Relaxed crystal structures

ICl3 (P-1), relaxed in r2SCAN+rVV10:
{"group": "P-1", "cell": {"a": 4.062, "b": 6.776, "c": 10.44, "alpha": 84.77, "beta": 58.18, "gamma": 73.42}, "sites": [["I", "2i", -0.0487, 0.051, 0.1973], ["Cl", "2i", -0.0968, 0.2746, 0.9757], ["Cl", "2i", -0.1653, 0.3599, 0.3273], ["Cl", "2i", 0.0248, 0.8218, 0.3741]]}

ClF2 (P-1), relaxed in r2SCAN+rVV10:
{"group": "P-1", "cell": {"a": 4.174, "b": 7.182, "c": 9.657, "alpha": 73.89, "beta": 48.54, "gamma": 64.94}, "sites": [["Cl", "2i", -0.0542, 0.1587, 0.1648], ["Cl", "2i", 0.0335, 0.7753, 0.3468], ["F", "2i", -0.1476, 0.2228, 1.007], ["F", "2i", 0.0582, 0.106, 0.3243], ["F", "2i", -0.0574, 0.3885, 0.1499], ["F", "2i", -0.0094, 0.557, 0.3483]]}

ClOF (Cc), relaxed in r2SCAN+rVV10:
{"group": "Cc", "cell": {"a": 12.52, "b": 6.34, "c": 5.124, "beta": 79.85}, "sites": [["Cl", "4a", 0, 0.2339, 0.25], ["Cl", "4a", 0.2474, 0.2669, 0.4533], ["F", "4a", 0.0807, 0.1567, 0.5267], ["F", "4a", 0.8779, 0.1456, 0.9033], ["O", "4a", 0.0836, 0.3364, 0.0705], ["O", "4a", 0.9192, 0.3674, 0.3953]]}

(ClOF3)2(Cl2) (P-1), relaxed in r2SCAN+rVV10:
{"group": "P-1", "cell": {"a": 5.077, "b": 4.776, "c": 9.276, "alpha": 76.42, "beta": 106.34, "gamma": 78.31}, "sites": [["Cl", "2i", 0.3283, 0.9526, 0.1427], ["Cl", "2i", 1.0175, 0.2079, 0.4644], ["F", "2i", -0.0084, 0.2155, 0.0949], ["F", "2i", 0.673, 0.7572, 0.1504], ["F", "2i", 0.4719, 0.2103, 0.1887], ["O", "2i", 0.3292, 0.7587, 0.283]]}

ClO2F (P-1), relaxed in r2SCAN+rVV10:
{"group": "P-1", "cell": {"a": 4.318, "b": 6.522, "c": 4.318, "alpha": 101.4, "beta": 92.44, "gamma": 91.9}, "sites": [["Cl", "2i", 0.2295, 0.2481, 0.2261], ["F", "2i", 0.8267, 0.1872, 0.113], ["O", "2i", 0.2434, 0.4693, 0.2495], ["O", "2i", 0.2514, 0.181, 0.521]]}

(ClOF3)2(Cl2) (P-1), relaxed in r2SCAN+rVV10:
{"group": "P-1", "cell": {"a": 5.086, "b": 4.766, "c": 8.881, "alpha": 94.83, "beta": 107.22, "gamma": 75.31}, "sites": [["Cl", "2i", 0.1515, 0.5904, 0.4918], ["Cl", "2i", 0.3186, 0.0596, 0.1476], ["O", "2i", 0.33, 0.9892, 0.3006], ["F", "2i", 0.0264, 0.7184, 0.902], ["F", "2i", 0.3281, 0.1302, 0.844], ["F", "2i", 0.4283, 0.3565, 0.1595]]}

(ClOF3)2(Cl2) (P-1), relaxed in r2SCAN+rVV10:
{"group": "P-1", "cell": {"a": 5.709, "b": 7.32, "c": 6.396, "alpha": 128.53, "beta": 86.56, "gamma": 83.78}, "sites": [["Cl", "2i", 0.2255, 0.1276, 0.2283], ["Cl", "2i", 0.663, 0.47, 0.032], ["F", "2i", 0.9834, 0.2431, 0.1504], ["F", "2i", 0.5104, 0.0265, 0.2531], ["F", "2i", 0.3212, 0.3718, 0.3466], ["O", "2i", 0.0931, 0.1589, 0.4442]]}
